Relaxed structures: TaC on AlGaSb2(110)

The contact is strained to fit the semiconductor's face, in one or more orientations, and the learned potential PET-MAD chose the terminations. DFT then relaxed each cell, with the semiconductor's middle held.

A periodic cell with two interfaces (Al15C26Ga12Sb26Ta32), relaxed in r2SCAN:
111
Lattice="4.3582 6.1521 0 -4.3582 6.1521 0 -0.5408 0.8907 40.4023" pbc="T T T"
Ga 0 6.152 1.09
Sb -2.179 7.684 1.09
Sb 2.179 7.684 1.09
Ga 0 12.304 1.09
Sb 0 4.62 3.269
Al -2.179 9.228 3.269
Al 2.179 9.228 3.269
Sb 0 10.772 3.269
Ga 0 6.152 5.448
Sb -2.179 7.684 5.448
Sb 2.179 7.684 5.448
Ga 0 12.304 5.448
Sb 0.039 4.558 7.535
Sb 0.041 10.721 7.549
Al -2.128 3.031 7.682
Al -2.121 9.188 7.678
Ga -0.055 6.129 9.63
Ga -0.039 12.287 9.65
Sb -2.323 7.788 10.031
Sb 2.026 7.773 10.039
Sb -0.516 4.245 11.651
Sb -0.518 10.383 11.661
Al -0.525 1.014 12.076
Al -0.524 7.168 12.08
Ta -2.741 8.654 13.035
Ta 1.62 8.656 13.031
Ta -2.716 5.688 13.163
Ta 1.64 5.689 13.165
C -2.718 4.118 14.588
C 1.638 4.123 14.597
C -2.73 7.227 14.639
C 1.628 7.225 14.648
Ta -0.546 4.165 14.721
Ta -0.543 10.316 14.717
Ta -0.549 1.064 14.785
Ta -0.547 7.215 14.79
C -0.544 2.62 16.248
Ta -2.727 5.689 16.208
Ta 1.633 5.689 16.235
Ta -2.718 8.766 16.196
C -0.54 8.774 16.247
Ta 1.639 8.78 16.192
C -0.547 5.666 16.256
C -0.542 11.819 16.254
Ta -0.542 1.048 17.846
Ta -0.54 4.15 17.845
Ta -0.549 7.2 17.847
Ta -0.549 10.299 17.844
C -2.722 4.141 17.867
C 1.636 4.137 17.854
C -2.725 7.226 17.863
C 1.635 7.228 17.854
Ta -2.722 5.671 19.446
C -0.545 5.688 19.443
Ta 1.635 5.674 19.448
C -0.541 11.84 19.444
C -0.543 2.607 19.455
Ta 1.634 8.719 19.462
Ta -2.724 8.787 19.465
C -0.545 8.761 19.456
C -2.724 4.141 21.043
C 1.635 4.152 21.041
C 1.636 7.214 21.045
Ta -0.556 1.059 21.092
Ta -0.534 4.164 21.095
C -2.723 7.223 21.051
Ta -0.531 7.212 21.091
Ta -0.557 10.317 21.096
Ta 1.634 5.69 22.497
C -0.542 2.611 22.65
Ta -2.725 5.683 22.644
Ta -2.723 8.749 22.586
C -0.547 8.762 22.649
Ta 1.634 8.79 22.586
C -0.534 5.679 22.713
C -0.557 11.833 22.714
Ta -0.44 1.093 24.15
Ta -0.646 7.243 24.149
Ta -0.657 4.107 24.17
Ta -0.436 10.26 24.169
C -2.726 4.1 24.367
C -2.722 7.25 24.363
Al 1.631 8.42 25.491
Al -2.724 9.068 25.52
Al -2.722 5.667 25.668
Sb -0.084 5.666 26.49
Sb -0.998 11.819 26.491
Sb -2.721 8.557 28.263
Sb 1.636 8.712 28.292
Ga -0.584 1.019 28.686
Ga -0.501 7.168 28.683
Al 1.637 3.938 30.499
Al -2.721 4.005 30.545
Sb -0.523 5.491 30.69
Sb -0.56 11.643 30.69
Sb -2.72 8.583 32.735
Sb 1.638 8.603 32.743
Ga -0.549 0.908 32.815
Ga -0.533 7.06 32.814
Al -2.72 3.967 34.955
Al 1.638 3.967 34.955
Sb -0.541 5.511 34.955
Sb -0.541 11.663 34.955
Ga -0.541 0.891 37.134
Ga -0.541 7.043 37.134
Sb -2.72 8.575 37.134
Sb 1.638 8.575 37.134
Al -2.72 3.967 39.313
Al 1.638 3.967 39.313
Sb -0.541 5.511 39.313
Sb -0.541 11.663 39.313

A periodic cell with two interfaces (Al21C41Ga18Sb40Ta48), relaxed in r2SCAN:
168
Lattice="0 6.1521 0 -13.0747 0 0 -2.8116 -1.5931 41.6091" pbc="T T T"
Ga -13.075 0 1.09
Ga -8.716 0 1.09
Ga -4.358 0 1.09
Sb -10.896 1.532 1.09
Sb -6.537 1.532 1.09
Sb -2.179 1.532 1.09
Al -10.896 3.076 3.269
Al -6.537 3.076 3.269
Al -2.179 3.076 3.269
Sb -13.075 4.62 3.269
Sb -8.716 4.62 3.269
Sb -4.358 4.62 3.269
Ga -13.075 0 5.448
Ga -8.716 0 5.448
Ga -4.358 0 5.448
Sb -10.896 1.532 5.448
Sb -6.537 1.532 5.448
Sb -2.179 1.532 5.448
Sb -13.042 4.524 7.548
Al -6.503 3.098 7.615
Al -2.222 3.162 7.575
Sb -8.703 4.555 7.592
Al -10.862 2.978 7.686
Sb -4.38 4.734 7.689
Ga -13.161 -0.087 9.652
Ga -8.45 -0.067 9.722
Sb -10.826 1.235 9.749
Sb -2.117 1.65 9.742
Ga -4.404 0.22 9.86
Sb -6.598 1.789 9.925
Al -0.905 2.343 12.045
Al -11.065 2.448 12.06
Sb -0.918 5.247 12.103
Sb -7.896 5.224 12.3
Sb -4.35 5.236 12.284
Al -7.684 2.171 12.557
C -4.366 2.168 14.001
C -1.226 2.192 14.018
C -11.038 5.28 14.047
Ta -12.598 0.647 14.114
Ta -9.53 0.603 14.091
Ta -5.913 0.683 14.097
Ta -2.826 0.687 14.101
C -11.058 2.135 14.074
Ta -2.836 3.646 14.11
Ta -12.571 3.713 14.11
Ta -9.552 3.739 14.068
Ta -5.938 3.657 14.084
C -12.633 0.634 16.24
C -9.364 0.637 16.188
C -6.069 0.637 16.192
C -2.814 0.639 16.216
Ta -7.741 2.175 16.211
Ta -1.178 2.18 16.244
C -9.366 3.708 16.196
C -6.074 3.709 16.185
C -2.811 3.708 16.217
Ta -7.697 5.246 16.207
Ta -10.987 2.18 16.285
Ta -4.445 2.179 16.286
C -12.629 3.717 16.252
Ta -4.426 5.244 16.27
Ta -1.195 5.247 16.276
Ta -10.998 5.25 16.284
Ta -12.64 0.626 18.445
Ta -9.335 0.635 18.393
Ta -6.093 0.632 18.384
Ta -2.801 0.636 18.409
C -7.717 2.173 18.391
Ta -9.338 3.725 18.389
Ta -6.097 3.713 18.394
Ta -2.807 3.719 18.409
C -7.71 5.254 18.393
C -4.446 5.253 18.445
C -14.254 2.171 18.475
C -10.996 2.174 18.467
C -4.44 2.171 18.467
Ta -12.638 3.711 18.458
C -14.256 5.254 18.466
C -11.001 5.253 18.477
C -9.348 0.635 20.635
C -6.091 0.636 20.634
C -12.61 3.71 20.643
C -9.343 3.714 20.638
C -6.096 3.714 20.608
C -12.614 0.638 20.656
C -2.818 0.637 20.697
Ta -14.26 2.186 20.716
Ta -10.951 2.181 20.675
Ta -7.732 2.183 20.668
Ta -4.45 2.187 20.688
C -2.819 3.714 20.681
Ta -14.27 5.24 20.71
Ta -10.957 5.246 20.659
Ta -7.737 5.247 20.668
Ta -4.448 5.246 20.684
Ta -12.574 0.624 22.842
Ta -6.114 0.626 22.828
C -7.72 2.18 22.837
Ta -12.588 3.717 22.823
Ta -6.093 3.722 22.807
Ta -9.358 0.631 22.902
Ta -2.821 0.639 22.866
C -14.242 2.165 22.901
C -10.977 2.181 22.872
C -4.465 2.166 22.887
Ta -9.357 3.732 22.853
Ta -2.83 3.712 22.873
C -10.976 5.247 22.89
C -7.721 5.25 22.875
C -14.244 5.258 22.902
C -4.462 5.257 22.891
Ta -7.65 2.171 24.942
Ta -14.111 -0.926 24.995
Ta -4.603 -0.918 24.988
Ta -11.038 2.146 25
Ta -14.103 2.205 24.987
Ta -4.598 2.202 24.977
C -6.09 3.714 25.026
Ta -11.04 -0.897 25.072
Ta -7.684 -0.888 25.077
C -12.602 0.637 25.114
C -6.114 0.648 25.148
C -9.344 0.688 25.113
C -12.61 3.715 25.055
Sb -2.819 0.691 26.725
Sb -2.823 3.752 26.803
Al -9.408 0.405 27.109
Al -12.281 0.638 27.142
Al -6.565 0.657 27.189
Sb -10.667 3.529 27.503
Sb -7.846 3.468 27.538
Ga -2.829 4.667 29.421
Sb -13.547 -0.062 29.473
Sb -5.151 -0.004 29.467
Sb -9.369 0.021 29.816
Ga -11.445 4.544 29.887
Ga -7.241 4.609 29.915
Sb -2.81 3.057 31.64
Al -13.723 1.461 31.705
Al -4.98 1.482 31.713
Sb -11.559 2.976 31.949
Sb -7.147 2.996 31.945
Al -9.35 1.543 31.961
Sb -13.755 -0.042 33.937
Sb -4.944 -0.04 33.934
Ga -2.811 4.505 33.926
Sb -9.349 -0.1 34.031
Ga -11.576 4.598 34.034
Ga -7.124 4.601 34.039
Al -13.707 1.483 36.161
Al -9.349 1.483 36.161
Al -4.991 1.483 36.161
Sb -11.528 3.027 36.161
Sb -7.17 3.027 36.161
Sb -2.812 3.027 36.161
Sb -13.707 -0.061 38.34
Sb -9.349 -0.061 38.34
Sb -4.991 -0.061 38.34
Ga -11.528 4.559 38.34
Ga -7.17 4.559 38.34
Ga -2.812 4.559 38.34
Al -13.707 1.483 40.519
Al -9.349 1.483 40.519
Al -4.991 1.483 40.519
Sb -11.528 3.027 40.519
Sb -7.17 3.027 40.519
Sb -2.812 3.027 40.519
